Relaxed structures: F-43m GaAs(100) on F-43m ZnSe(100)

2 cells of GaAs(100) on 2 of ZnSe(100), with [001] along [001]; the film is strained by −0.1% and −0.1% in the plane and +0.1% along its normal. The learned potential PET-MAD placed the film on the substrate, for up to three pairs of terminations. DFT then relaxed up to 6 Å on each side of the interface, with the rest of the substrate held and the rest of the film rigid, and the same atoms of each slab alone.

The interface (16 As, 16 Ga, 14 Se and 14 Zn atoms), relaxed in r2SCAN+rVV10:
60
Lattice="3.9914 3.9914 0 -3.9914 3.9914 0 0 0 53.76" pbc="T T F"
Zn 1.99 2.002 6.92
Se -0.246 1.996 7.043
Se 0.238 5.988 7.039
Zn -0.005 3.993 8.506
Zn 3.988 3.991 8.505
Se -2 4.002 9.935
Se 1.991 3.98 9.934
Zn -1.996 1.996 11.346
Zn 1.996 1.996 11.346
Se 0 1.996 12.758
Se 0 5.987 12.758
Zn 0 0 14.169
Zn 0 3.991 14.169
Se -1.996 3.991 15.58
Se 1.996 3.991 15.58
Zn -1.996 1.996 16.991
Zn 1.996 1.996 16.991
Se 0 1.996 18.402
Se 0 5.987 18.402
Zn -3.988 3.991 19.816
Zn 0.004 3.991 19.803
Se -1.982 3.991 21.216
Se 1.99 3.991 21.215
Zn -1.99 1.995 22.625
Zn -1.99 5.987 22.625
Se 0.006 1.966 24.029
Se 0.006 6.015 24.029
Zn 0.009 3.991 25.488
Ga -3.983 3.991 25.567
As -1.958 3.99 26.848
As 1.976 3.99 26.848
Ga -1.987 1.995 28.261
Ga -1.987 5.986 28.261
As 0.009 2.001 29.672
As 0.009 5.978 29.672
Ga -3.982 3.989 31.078
Ga 0.01 3.989 31.087
As -1.986 3.989 32.493
As 2.005 3.989 32.493
Ga -1.986 1.993 33.906
Ga -1.986 5.985 33.906
As 0.01 1.993 35.319
As 0.009 5.985 35.319
Ga -3.982 3.989 36.733
Ga 0.009 3.989 36.733
As -1.986 3.989 38.146
As 2.005 3.989 38.146
Ga -1.986 1.993 39.559
Ga -1.986 5.985 39.559
As 0.01 1.993 40.973
As 0.009 5.985 40.973
Ga -3.982 3.989 42.386
Ga 0.009 3.989 42.386
As -1.984 3.989 43.79
As 2.003 3.99 43.791
Ga -1.984 1.994 45.238
Ga -1.986 5.984 45.237
As 0.012 1.704 46.743
As 0.01 6.276 46.745
Ga 0.011 3.99 46.844

The strained slab of F-43m GaAs(100) alone (16 As and 16 Ga atoms), relaxed in r2SCAN+rVV10:
32
Lattice="3.9914 3.9914 0 -3.9914 3.9914 0 0 0 33.6" pbc="T T F"
Ga -3.98 3.987 6.64
As -1.697 3.988 6.783
As 1.719 3.988 6.784
Ga -1.985 1.993 8.301
Ga -1.985 5.983 8.301
As 0.011 1.99 9.737
As 0.011 5.984 9.738
Ga -3.98 3.987 11.149
Ga 0.012 3.986 11.147
As -1.984 3.984 12.561
As 2.007 3.984 12.561
Ga -1.984 1.989 13.974
Ga -1.984 5.98 13.974
As 0.012 1.989 15.387
As 0.012 5.98 15.387
Ga -3.98 3.984 16.801
Ga 0.012 3.984 16.801
As -1.984 3.984 18.214
As 2.007 3.984 18.214
Ga -1.984 1.989 19.628
Ga -1.984 5.98 19.628
As 0.012 1.989 21.041
As 0.012 5.98 21.041
Ga -3.98 3.984 22.454
Ga 0.012 3.984 22.454
As -1.982 3.985 23.858
As 2.006 3.985 23.859
Ga -1.982 1.99 25.306
Ga -1.984 5.98 25.306
As 0.015 1.7 26.812
As 0.013 6.271 26.813
Ga 0.013 3.986 26.912

The interface (16 As, 16 Ga, 14 Se and 14 Zn atoms), relaxed in r2SCAN+rVV10:
60
Lattice="3.9914 3.9914 0 -3.9914 3.9914 0 0 0 56" pbc="T T F"
Se -0.01 1.993 6.547
Zn -0.003 0.492 8.273
Zn 0 3.499 8.27
Se -1.997 3.993 9.591
Se 1.991 3.994 9.593
Zn -1.974 5.989 11.02
Zn 1.976 5.99 11.022
Se 0 1.996 12.427
Se 0 5.987 12.427
Zn 0 0 13.838
Zn 0 3.991 13.838
Se -1.996 3.991 15.249
Se 1.996 3.991 15.249
Zn -1.996 1.996 16.66
Zn 1.996 1.996 16.66
Se 0 1.996 18.072
Se 0 5.987 18.072
Zn 0 0 19.483
Zn 0 3.991 19.483
Se -1.995 3.992 20.894
Se 1.996 3.992 20.887
Zn -1.991 1.992 22.297
Zn 2 2.001 22.297
Se 0.004 1.997 23.708
Se 0.004 5.988 23.708
Zn 0.049 3.993 25.125
Zn 3.956 3.993 25.125
As 2.003 3.992 26.504
Se -1.988 3.992 26.558
Ga 2.004 2.072 27.963
Ga 2.004 5.912 27.963
As 0.009 1.995 29.368
As 0.009 5.986 29.368
Ga -3.984 3.99 30.779
Ga 0.009 3.99 30.78
As -1.987 3.988 32.19
As 2.004 3.989 32.193
Ga -1.988 1.993 33.602
Ga -1.988 5.984 33.602
As 0.008 1.993 35.015
As 0.008 5.984 35.015
Ga -3.983 3.989 36.429
Ga 0.008 3.989 36.429
As -1.988 3.989 37.842
As 2.004 3.989 37.842
Ga -1.988 1.993 39.255
Ga -1.988 5.984 39.255
As 0.008 1.993 40.669
As 0.008 5.984 40.669
Ga -3.983 3.989 42.082
Ga 0.008 3.989 42.082
As -1.988 3.989 43.495
As 2.004 3.989 43.495
Ga 2.006 2.014 44.909
Ga 2.007 5.963 44.914
As 0.013 1.987 46.347
As 0.009 5.981 46.345
Ga -3.486 3.983 47.674
Ga -0.488 3.985 47.668
As -1.983 3.952 49.458

The strained slab of F-43m GaAs(100) alone (16 As and 16 Ga atoms), relaxed in r2SCAN+rVV10:
32
Lattice="3.9914 3.9914 0 -3.9914 3.9914 0 0 0 38.4" pbc="T T F"
As 1.923 3.988 7.579
Ga 2.009 2.508 9.366
Ga 2.01 5.467 9.366
As 0.013 1.983 10.703
As 0.013 5.992 10.702
Ga -3.964 3.987 12.144
Ga -0.011 3.987 12.128
As 2.001 3.986 13.542
As -1.984 3.986 13.56
Ga -1.986 1.99 14.96
Ga -1.987 5.981 14.96
As 0.009 1.99 16.374
As 0.009 5.981 16.374
Ga -3.982 3.986 17.787
Ga 0.009 3.986 17.787
As -1.986 3.986 19.2
As 2.005 3.986 19.2
Ga -1.986 1.99 20.614
Ga -1.987 5.981 20.614
As 0.009 1.99 22.027
As 0.009 5.981 22.027
Ga -3.982 3.986 23.441
Ga 0.009 3.986 23.441
As -1.986 3.986 24.854
As 2.005 3.986 24.854
Ga 2.008 2.011 26.267
Ga 2.008 5.96 26.272
As 0.014 1.984 27.706
As 0.01 5.978 27.703
Ga -3.485 3.98 29.032
Ga -0.487 3.982 29.027
As -1.982 3.949 30.816

The interface (16 As, 16 Ga, 14 Se and 14 Zn atoms), relaxed in r2SCAN+rVV10:
60
Lattice="3.9914 3.9914 0 -3.9914 3.9914 0 0 0 56" pbc="T T F"
Se -0.01 1.993 6.849
Zn -0.003 0.492 8.575
Zn 0 3.499 8.571
Se -1.997 3.993 9.892
Se 1.991 3.994 9.895
Zn -1.974 5.989 11.322
Zn 1.976 5.99 11.324
Se 0 1.996 12.729
Se 0 5.987 12.729
Zn 0 0 14.14
Zn 0 3.991 14.14
Se -1.996 3.991 15.551
Se 1.996 3.991 15.551
Zn -1.996 1.996 16.962
Zn 1.996 1.996 16.962
Se 0 1.996 18.373
Se 0 5.987 18.373
Zn 0 0 19.784
Zn 0 3.991 19.784
Se -1.998 3.973 21.2
Se 1.996 4.021 21.189
Zn 1.964 2.011 22.554
Zn 1.976 5.982 22.663
Se 0.03 2.054 24.046
Se -0.074 5.961 24
Zn -3.623 3.988 25.243
Zn 0.112 4.019 25.592
Se -1.97 3.687 26.905
Ga 1.859 5.146 26.983
As -0.898 1.039 29.206
As 0.563 5.071 29.217
Ga -0.154 3.063 30.497
Ga -0.155 7.041 30.539
As 1.833 2.972 31.96
As -2.141 3.165 31.956
Ga 1.846 5.066 33.31
Ga -2.142 5.065 33.435
As -0.148 1.074 34.787
As -0.148 5.065 34.787
Ga -0.148 3.07 36.2
Ga -0.148 7.061 36.2
As -2.144 3.07 37.614
As 1.848 3.07 37.614
Ga -2.144 5.065 39.027
Ga 1.848 5.065 39.027
As -0.148 1.074 40.44
As -0.148 5.065 40.44
Ga -0.148 3.07 41.854
Ga -0.148 7.061 41.854
As -2.144 3.07 43.267
As 1.848 3.07 43.267
Ga -2.144 5.065 44.681
Ga 1.848 5.065 44.681
As -0.146 1.074 46.084
As -0.15 5.066 46.086
Ga -0.148 3.069 47.532
Ga -0.146 7.062 47.532
As -2.141 2.781 49.038
As 1.848 3.361 49.04
Ga -2.142 5.067 49.139
